Relaxed structures: P63mc ZnO(10-10) on I4/mmm Ca2ZnN2(110)

4 cells of ZnO(10-10) on 2 of Ca2ZnN2(110), with [0001] along [1-10]; the film is strained by −3.1% and −3.1% in the plane and +3.6% along its normal. The learned potential PET-MAD placed the film on the substrate, for up to three pairs of terminations. DFT then relaxed up to 6 Å on each side of the interface, with the rest of the substrate held and the rest of the film rigid, and the same atoms of each slab alone.

The interface (36 Ca, 36 N, 64 O and 82 Zn atoms), relaxed in r2SCAN+rVV10:
218
Lattice="5.0392 0 0 0 12.5297 0 0 0 57.6" pbc="T T F"
Zn 2.52 6.262 7.046
Zn 0 12.527 7.046
N 5.038 1.822 7.145
Ca 2.521 2.103 7.139
Ca 0.003 4.162 7.138
N 2.513 4.436 7.146
N 2.519 8.087 7.145
Ca 0.001 8.368 7.139
Ca 2.522 10.427 7.138
N 5.032 10.701 7.146
Zn 2.521 -0.001 9.585
N 2.519 1.824 9.589
Ca 5.039 2.037 9.615
Ca 2.519 4.228 9.615
N 5.036 4.439 9.591
Zn 0.001 6.264 9.585
N 0 8.088 9.589
Ca 2.519 8.302 9.615
Ca 5.038 10.493 9.615
N 2.516 10.704 9.591
Zn 0 0 12.11
N 0 1.826 12.11
Ca 2.52 2.039 12.11
Ca 0 4.226 12.11
N 2.52 4.439 12.11
Zn 2.52 6.265 12.11
N 2.52 8.091 12.11
Ca 0 8.304 12.11
Ca 2.52 10.491 12.11
N 0 10.703 12.11
Zn 2.52 0 14.629
N 2.52 1.826 14.629
Ca 0 2.039 14.629
Ca 2.52 4.226 14.629
N 0 4.439 14.629
Zn 0 6.265 14.629
N 0 8.091 14.629
Ca 2.52 8.304 14.629
Ca 0 10.491 14.629
N 2.52 10.703 14.629
Zn 0 0 17.149
N 0 1.826 17.149
Ca 2.52 2.039 17.149
Ca 0 4.226 17.149
N 2.52 4.439 17.149
Zn 2.52 6.265 17.149
N 2.52 8.091 17.149
Ca 0 8.304 17.149
Ca 2.52 10.491 17.149
N 0 10.703 17.149
Zn 2.52 0 19.669
N 2.52 1.826 19.669
Ca 0 2.039 19.669
Ca 2.52 4.226 19.669
N 0 4.439 19.669
Zn 0 6.265 19.669
N 0 8.091 19.669
Ca 2.52 8.304 19.669
Ca 0 10.491 19.669
N 2.52 10.703 19.669
Zn 0 0 22.188
N 0 1.826 22.188
Ca 2.52 2.039 22.188
Ca 0 4.226 22.188
N 2.52 4.439 22.188
Zn 2.52 6.265 22.188
N 2.52 8.091 22.188
Ca 0 8.304 22.188
Ca 2.52 10.491 22.188
N 0 10.703 22.188
Zn 2.596 0.003 24.726
N 2.616 1.829 24.702
Ca 0.054 2.035 24.68
Ca 2.455 4.213 24.698
N 4.95 4.447 24.681
Zn 4.966 6.268 24.688
N 4.951 8.089 24.681
Ca 2.455 8.322 24.698
Ca 0.054 10.503 24.678
N 2.617 10.706 24.701
Zn 0.19 0.007 27.085
N 0.307 1.826 27.117
Ca 4.856 4.181 27.134
Ca 4.857 8.367 27.129
N 0.308 10.718 27.115
Zn 2.36 6.271 27.215
Ca 2.668 2.063 27.281
N 2.231 4.455 27.252
N 2.23 8.088 27.25
Ca 2.668 10.479 27.279
Zn 0.528 1.642 29.236
Zn 1.487 7.867 29.25
Zn 0.529 10.903 29.235
O 3.622 1.561 29.297
Zn 1.488 4.676 29.253
O 4.503 4.66 29.31
O 4.502 7.878 29.303
O 3.623 10.983 29.295
O 1.157 0.007 30.15
Zn 3.926 6.271 30.208
Zn 3.136 0.007 30.322
O 1.54 3.033 30.276
Zn 3.548 3.21 30.296
O 1.92 6.272 30.293
Zn 3.55 9.331 30.292
O 1.539 9.51 30.274
Zn 0.837 0.009 32.096
O 3.918 0.009 32.119
Zn 0.993 3.142 32.139
Zn 1.146 6.274 32.108
O 4.225 6.275 32.148
Zn 0.994 9.406 32.138
O 4.068 3.14 32.157
O 4.069 9.409 32.154
O 1.489 1.542 33.141
Zn 3.564 4.735 33.142
Zn 3.564 7.815 33.142
O 1.489 11.006 33.141
Zn 3.454 1.581 33.162
O 1.599 4.694 33.162
O 1.599 7.854 33.162
Zn 3.455 10.967 33.161
Zn 0.995 1.573 35.023
O 4.068 1.577 35.013
Zn 0.995 4.705 35.023
O 4.068 4.709 35.013
Zn 0.995 7.838 35.023
O 4.068 7.842 35.013
Zn 0.995 10.97 35.023
O 4.068 10.974 35.013
Zn 3.514 0.008 36.045
Zn 3.514 3.14 36.045
Zn 3.514 6.273 36.045
Zn 3.514 9.405 36.045
O 1.548 0.009 36.054
O 1.548 3.142 36.054
O 1.548 6.274 36.054
O 1.548 9.406 36.054
Zn 0.995 0.006 37.925
O 4.068 0.011 37.915
Zn 0.995 3.139 37.925
O 4.068 3.143 37.915
Zn 0.995 6.271 37.925
O 4.068 6.276 37.915
Zn 0.995 9.404 37.925
O 4.068 9.408 37.915
Zn 3.514 1.574 38.946
Zn 3.514 4.707 38.946
Zn 3.514 7.839 38.946
Zn 3.514 10.972 38.946
O 1.548 1.575 38.955
O 1.548 4.708 38.955
O 1.548 7.84 38.955
O 1.548 10.973 38.955
Zn 0.995 1.573 40.826
O 4.068 1.577 40.816
Zn 0.995 4.705 40.826
O 4.068 4.709 40.816
Zn 0.995 7.838 40.826
O 4.068 7.842 40.816
Zn 0.995 10.97 40.826
O 4.068 10.974 40.816
Zn 3.514 0.008 41.847
Zn 3.514 3.14 41.847
Zn 3.514 6.273 41.847
Zn 3.514 9.405 41.847
O 1.548 0.009 41.856
O 1.548 3.142 41.856
O 1.548 6.274 41.856
O 1.548 9.406 41.856
Zn 0.995 0.006 43.727
O 4.068 0.011 43.717
Zn 0.995 3.139 43.727
O 4.068 3.143 43.717
Zn 0.995 6.271 43.727
O 4.068 6.276 43.717
Zn 0.995 9.404 43.727
O 4.068 9.408 43.717
Zn 3.514 1.574 44.748
Zn 3.514 4.707 44.748
Zn 3.514 7.839 44.748
Zn 3.514 10.972 44.748
O 1.548 1.575 44.758
O 1.548 4.708 44.758
O 1.548 7.84 44.758
O 1.548 10.973 44.758
Zn 1.014 1.576 46.644
O 4.084 1.579 46.602
Zn 1.014 4.709 46.644
O 4.084 4.712 46.602
Zn 1.014 7.841 46.644
O 4.084 7.844 46.602
Zn 1.014 10.973 46.644
O 4.084 10.976 46.602
Zn 3.502 0.012 47.588
Zn 3.502 3.145 47.588
Zn 3.502 6.277 47.588
Zn 3.502 9.409 47.588
O 1.55 0.011 47.675
O 1.55 3.143 47.675
O 1.55 6.276 47.675
O 1.55 9.408 47.675
O 4.085 0.017 49.475
O 4.085 3.149 49.475
O 4.085 6.282 49.475
O 4.085 9.414 49.475
Zn 0.989 0.015 49.619
Zn 0.989 3.147 49.619
Zn 0.989 6.28 49.619
Zn 0.989 9.412 49.619
Zn 3.317 1.583 50.228
Zn 3.317 4.715 50.228
Zn 3.317 7.848 50.228
Zn 3.317 10.98 50.228
O 1.515 1.581 50.57
O 1.515 4.713 50.57
O 1.515 7.846 50.57
O 1.515 10.978 50.57

The slab of I4/mmm Ca2ZnN2(110) alone (36 Ca, 36 N and 18 Zn atoms), relaxed in r2SCAN+rVV10:
90
Lattice="5.0392 0 0 0 12.5297 0 0 0 33.6" pbc="T T F"
Zn 2.52 6.262 6.695
Zn 0 12.527 6.695
N 5.038 1.822 6.795
Ca 2.521 2.103 6.789
Ca 0.003 4.162 6.788
N 2.513 4.436 6.796
N 2.519 8.087 6.795
Ca 0.001 8.368 6.789
Ca 2.522 10.427 6.788
N 5.032 10.701 6.796
Zn 2.521 -0.001 9.235
N 2.519 1.824 9.238
N 5.036 4.439 9.24
Zn 0.001 6.264 9.235
N 0 8.088 9.238
N 2.516 10.704 9.24
Ca 5.039 2.037 9.265
Ca 2.519 4.228 9.265
Ca 2.519 8.302 9.265
Ca 5.038 10.493 9.265
Zn 0 0 11.759
N 0 1.826 11.759
Ca 2.52 2.039 11.759
Ca 0 4.226 11.759
N 2.52 4.439 11.759
Zn 2.52 6.265 11.759
N 2.52 8.091 11.759
Ca 0 8.304 11.759
Ca 2.52 10.491 11.759
N 0 10.703 11.759
Zn 2.52 0 14.279
N 2.52 1.826 14.279
Ca 0 2.039 14.279
Ca 2.52 4.226 14.279
N 0 4.439 14.279
Zn 0 6.265 14.279
N 0 8.091 14.279
Ca 2.52 8.304 14.279
Ca 0 10.491 14.279
N 2.52 10.703 14.279
Zn 0 0 16.799
N 0 1.826 16.799
Ca 2.52 2.039 16.799
Ca 0 4.226 16.799
N 2.52 4.439 16.799
Zn 2.52 6.265 16.799
N 2.52 8.091 16.799
Ca 0 8.304 16.799
Ca 2.52 10.491 16.799
N 0 10.703 16.799
Zn 2.52 0 19.318
N 2.52 1.826 19.318
Ca 0 2.039 19.318
Ca 2.52 4.226 19.318
N 0 4.439 19.318
Zn 0 6.265 19.318
N 0 8.091 19.318
Ca 2.52 8.304 19.318
Ca 0 10.491 19.318
N 2.52 10.703 19.318
Zn 0 0 21.838
N 0 1.826 21.838
Ca 2.52 2.039 21.838
Ca 0 4.226 21.838
N 2.52 4.439 21.838
Zn 2.52 6.265 21.838
N 2.52 8.091 21.838
Ca 0 8.304 21.838
Ca 2.52 10.491 21.838
N 0 10.703 21.838
Ca 0 2.024 24.341
Ca 2.52 4.24 24.342
Ca 2.52 8.289 24.341
Ca 0 10.504 24.342
Zn 2.52 -0.001 24.367
N 2.52 1.825 24.359
N 0 4.438 24.36
Zn 0.001 6.264 24.367
N 0 8.09 24.359
N 2.519 10.703 24.36
N 0.001 1.822 26.81
Ca 2.519 2.1 26.819
Ca 0.001 4.161 26.82
N 2.52 4.44 26.81
N 2.52 8.087 26.81
Ca 0 8.365 26.819
Ca 2.52 10.426 26.819
N 0 10.705 26.81
Zn 2.52 6.263 26.918
Zn 0 12.528 26.918

The strained slab of P63mc ZnO(10-10) alone (64 O and 64 Zn atoms), relaxed in r2SCAN+rVV10:
128
Lattice="5.0392 0 0 0 12.5297 0 0 0 34.56" pbc="T T F"
O 4.035 1.583 6.596
O 4.035 4.716 6.596
O 4.035 7.847 6.596
O 4.035 10.981 6.596
Zn 0.798 1.585 6.939
Zn 0.798 4.717 6.939
Zn 0.797 7.849 6.938
Zn 0.798 10.982 6.939
Zn 3.509 0.017 7.546
Zn 3.509 3.15 7.547
Zn 3.509 6.282 7.547
Zn 3.509 9.414 7.546
O 1.565 0.019 7.691
O 1.565 3.151 7.691
O 1.565 6.283 7.691
O 1.565 9.416 7.691
O 4.067 0.013 9.49
O 4.067 3.146 9.49
O 4.067 6.278 9.49
O 4.067 9.41 9.49
Zn 0.98 0.014 9.579
Zn 0.98 3.146 9.578
Zn 0.98 6.279 9.578
Zn 0.98 9.411 9.578
Zn 3.532 1.579 10.522
Zn 3.532 4.711 10.522
Zn 3.532 7.843 10.522
Zn 3.532 10.976 10.522
O 1.564 1.581 10.564
O 1.564 4.713 10.564
O 1.563 7.845 10.564
O 1.563 10.977 10.564
Zn 0.994 1.575 12.418
O 4.067 1.579 12.408
Zn 0.994 4.707 12.418
O 4.067 4.712 12.408
Zn 0.994 7.84 12.418
O 4.067 7.844 12.408
Zn 0.994 10.972 12.418
O 4.067 10.977 12.408
O 1.547 0.012 13.448
Zn 3.514 0.011 13.439
O 1.547 3.144 13.448
Zn 3.514 3.143 13.439
O 1.547 6.276 13.448
Zn 3.514 6.275 13.439
O 1.547 9.409 13.448
Zn 3.514 9.408 13.439
Zn 0.994 0.009 15.319
O 4.067 0.013 15.309
Zn 0.994 3.141 15.319
O 4.067 3.146 15.309
Zn 0.994 6.274 15.319
O 4.067 6.278 15.309
Zn 0.994 9.406 15.319
O 4.067 9.41 15.309
O 1.547 1.578 16.35
Zn 3.514 1.577 16.34
O 1.547 4.71 16.35
Zn 3.514 4.709 16.34
O 1.547 7.843 16.35
Zn 3.514 7.841 16.34
O 1.547 10.975 16.35
Zn 3.514 10.974 16.34
Zn 0.994 1.575 18.22
O 4.067 1.579 18.211
Zn 0.994 4.707 18.22
O 4.067 4.712 18.211
Zn 0.994 7.84 18.22
O 4.067 7.844 18.211
Zn 0.994 10.972 18.22
O 4.067 10.977 18.211
Zn 3.514 0.011 19.242
Zn 3.514 3.143 19.242
Zn 3.514 6.275 19.242
Zn 3.514 9.408 19.242
O 1.547 0.012 19.251
O 1.547 3.144 19.251
O 1.547 6.276 19.251
O 1.547 9.409 19.251
Zn 0.994 0.009 21.122
O 4.067 0.013 21.112
Zn 0.994 3.141 21.122
O 4.067 3.146 21.112
Zn 0.994 6.274 21.122
O 4.067 6.278 21.112
Zn 0.994 9.406 21.122
O 4.067 9.41 21.112
Zn 3.514 1.577 22.143
Zn 3.514 4.709 22.143
Zn 3.514 7.841 22.143
Zn 3.514 10.974 22.143
O 1.547 1.578 22.152
O 1.547 4.71 22.152
O 1.547 7.843 22.152
O 1.547 10.975 22.152
Zn 1.013 1.579 24.039
O 4.084 1.581 23.997
Zn 1.013 4.711 24.039
O 4.084 4.714 23.997
Zn 1.013 7.843 24.039
O 4.084 7.846 23.997
Zn 1.013 10.976 24.039
O 4.084 10.979 23.997
Zn 3.501 0.015 24.983
Zn 3.501 3.147 24.983
Zn 3.501 6.279 24.983
Zn 3.501 9.412 24.983
O 1.549 0.013 25.07
O 1.549 3.146 25.07
O 1.549 6.278 25.07
O 1.549 9.41 25.07
O 4.085 0.019 26.87
O 4.085 3.152 26.87
O 4.085 6.284 26.87
O 4.085 9.416 26.87
Zn 0.989 0.017 27.014
Zn 0.989 3.15 27.014
Zn 0.989 6.282 27.014
Zn 0.989 9.415 27.014
Zn 3.317 1.585 27.623
Zn 3.317 4.718 27.623
Zn 3.317 7.85 27.623
Zn 3.317 10.983 27.623
O 1.514 1.583 27.964
O 1.514 4.715 27.964
O 1.514 7.848 27.964
O 1.514 10.98 27.964
